Relaxed structures: Sc2Rh5AlB2

One point defect at a time was put into Sc2Rh5AlB2: Rh-on-Al antisite; Sc vacancy; Rh vacancy (4-fold site). The perfect cell has 40 atoms. Its lattice was held, and the atoms relaxed.

Sc2Rh5AlB2 (P4/mbm), relaxed in r2SCAN:
{"group": "P4/mbm", "cell": {"a": 9.292, "c": 3.027}, "sites": [["Al", "2a", 0, 0, 0], ["B", "4g", 0.1244, 0.3756, 0], ["Rh", "2c", 0, 0.5, 0.5], ["Rh", "8j", 0.0708, 0.2164, 0.5], ["Sc", "4g", 0.175, 0.675, 0]]}

Sc2Rh5AlB2 (P4/mbm), relaxed in PBEsol:
{"group": "P4/mbm", "cell": {"a": 9.239, "c": 3.016}, "sites": [["Al", "2a", 0, 0, 0], ["B", "4g", 0.1244, 0.3756, 0], ["Rh", "2c", 0, 0.5, 0.5], ["Rh", "8j", 0.0706, 0.2161, 0.5], ["Sc", "4g", 0.1748, 0.6748, 0]]}

A neutral Rh-on-Al antisite in Sc2Rh5AlB2 (P4/mbm), 40-atom cell, relaxed in r2SCAN:
{"group": "P4/m", "cell": {"a": 9.292, "c": 6.054}, "sites": [["Al", "1b", 0, 0, 0.5], ["Al", "1c", 0.5, 0.5, 0], ["Al", "1d", 0.5, 0.5, 0.5], ["B", "4j", 0.1251, 0.3791, 0], ["B", "4k", 0.1237, 0.3735, 0.5], ["Rh", "1a", 0, 0, 0], ["Rh", "4i", 0, 0.5, 0.2515], ["Rh", "8l", 0.0728, 0.2201, 0.2457], ["Rh", "8l", 0.2842, 0.4313, 0.2509], ["Sc", "4j", 0.177, 0.6741, 0], ["Sc", "4k", 0.1741, 0.6781, 0.5]]}

A neutral Rh-on-Al antisite in Sc2Rh5AlB2 (P4/mbm), 40-atom cell, relaxed in PBEsol:
{"group": "P4/m", "cell": {"a": 9.239, "c": 6.033}, "sites": [["Al", "1b", 0, 0, 0.5], ["Al", "1c", 0.5, 0.5, 0], ["Al", "1d", 0.5, 0.5, 0.5], ["B", "4j", 0.1252, 0.3794, 0], ["B", "4k", 0.1237, 0.3736, 0.5], ["Rh", "1a", 0, 0, 0], ["Rh", "4i", 0, 0.5, 0.2518], ["Rh", "8l", 0.0723, 0.2198, 0.2453], ["Rh", "8l", 0.2843, 0.4313, 0.2509], ["Sc", "4j", 0.1765, 0.6747, 0], ["Sc", "4k", 0.1742, 0.6783, 0.5]]}

A neutral Sc vacancy in Sc2Rh5AlB2 (P4/mbm), 40-atom cell, relaxed in r2SCAN:
{"group": "Amm2", "cell": {"a": 6.054, "b": 13.141, "c": 13.141}, "sites": [["Al", "4d", 0, 0.2496, 0.2497], ["Al", "4e", 0.5, 0.2495, 0.25], ["B", "2a", 0, 0, 0.1232], ["B", "2a", 0, 0, 0.8702], ["B", "2b", 0.5, 0, 0.1236], ["B", "2b", 0.5, 0, 0.8743], ["B", "4d", 0, 0.1238, 0.5018], ["B", "4e", 0.5, 0.123, 0.5016], ["Rh", "4c", 0.2433, 0, 0.5031], ["Rh", "4c", 0.2501, 0, 0.9994], ["Rh", "8f", 0.2473, 0.1075, 0.8226], ["Rh", "8f", 0.2494, 0.1793, 0.6061], ["Rh", "8f", 0.2495, 0.1761, 0.3931], ["Rh", "8f", 0.2503, 0.1061, 0.1775], ["Sc", "2a", 0, 0, 0.3254], ["Sc", "2b", 0.5, 0, 0.3296], ["Sc", "2b", 0.5, 0, 0.6756], ["Sc", "4d", 0, 0.1752, 0.9999], ["Sc", "4e", 0.5, 0.1761, 0.998]]}

A neutral Sc vacancy in Sc2Rh5AlB2 (P4/mbm), 40-atom cell, relaxed in PBEsol:
{"group": "Amm2", "cell": {"a": 6.033, "b": 13.066, "c": 13.066}, "sites": [["Al", "4d", 0, 0.2495, 0.2497], ["Al", "4e", 0.5, 0.2495, 0.2501], ["B", "2a", 0, 0, 0.1232], ["B", "2a", 0, 0, 0.8708], ["B", "2b", 0.5, 0, 0.1236], ["B", "2b", 0.5, 0, 0.8742], ["B", "4d", 0, 0.1239, 0.5016], ["B", "4e", 0.5, 0.1225, 0.5014], ["Rh", "4c", 0.2428, 0, 0.5033], ["Rh", "4c", 0.25, 0, 0.9992], ["Rh", "8f", 0.2473, 0.1076, 0.8224], ["Rh", "8f", 0.2494, 0.1792, 0.6063], ["Rh", "8f", 0.2495, 0.176, 0.393], ["Rh", "8f", 0.2503, 0.1062, 0.1774], ["Sc", "2a", 0, 0, 0.3255], ["Sc", "2b", 0.5, 0, 0.3296], ["Sc", "2b", 0.5, 0, 0.6753], ["Sc", "4d", 0, 0.1752, 0.9998], ["Sc", "4e", 0.5, 0.1762, 0.9982]]}

A neutral Rh vacancy (4-fold site) in Sc2Rh5AlB2 (P4/mbm), 40-atom cell, relaxed in r2SCAN:
{"group": "Cmmm", "cell": {"a": 13.141, "b": 13.141, "c": 6.054}, "sites": [["Al", "8m", 0.25, 0.25, 0.2484], ["B", "8n", 0, 0.1251, 0.2502], ["B", "8o", 0.1194, 0.5, 0.2479], ["Rh", "2a", 0, 0, 0], ["Rh", "2c", 0, 0.5, 0.5], ["Rh", "2d", 0, 0, 0.5], ["Rh", "8p", 0.1063, 0.1783, 0], ["Rh", "8p", 0.1706, 0.3954, 0], ["Rh", "8q", 0.1067, 0.1777, 0.5], ["Rh", "8q", 0.1766, 0.3929, 0.5], ["Sc", "8n", 0, 0.3306, 0.2461], ["Sc", "8o", 0.1765, 0, 0.2505]]}

A neutral Rh vacancy (4-fold site) in Sc2Rh5AlB2 (P4/mbm), 40-atom cell, relaxed in PBEsol:
{"group": "Cmmm", "cell": {"a": 13.066, "b": 13.066, "c": 6.033}, "sites": [["Al", "8m", 0.25, 0.25, 0.2485], ["B", "8n", 0, 0.125, 0.2501], ["B", "8o", 0.119, 0.5, 0.2473], ["Rh", "2a", 0, 0, 0], ["Rh", "2c", 0, 0.5, 0.5], ["Rh", "2d", 0, 0, 0.5], ["Rh", "8p", 0.1065, 0.1783, 0], ["Rh", "8p", 0.1707, 0.3951, 0], ["Rh", "8q", 0.1069, 0.1777, 0.5], ["Rh", "8q", 0.1764, 0.3929, 0.5], ["Sc", "8n", 0, 0.3305, 0.2462], ["Sc", "8o", 0.1768, 0, 0.2503]]}
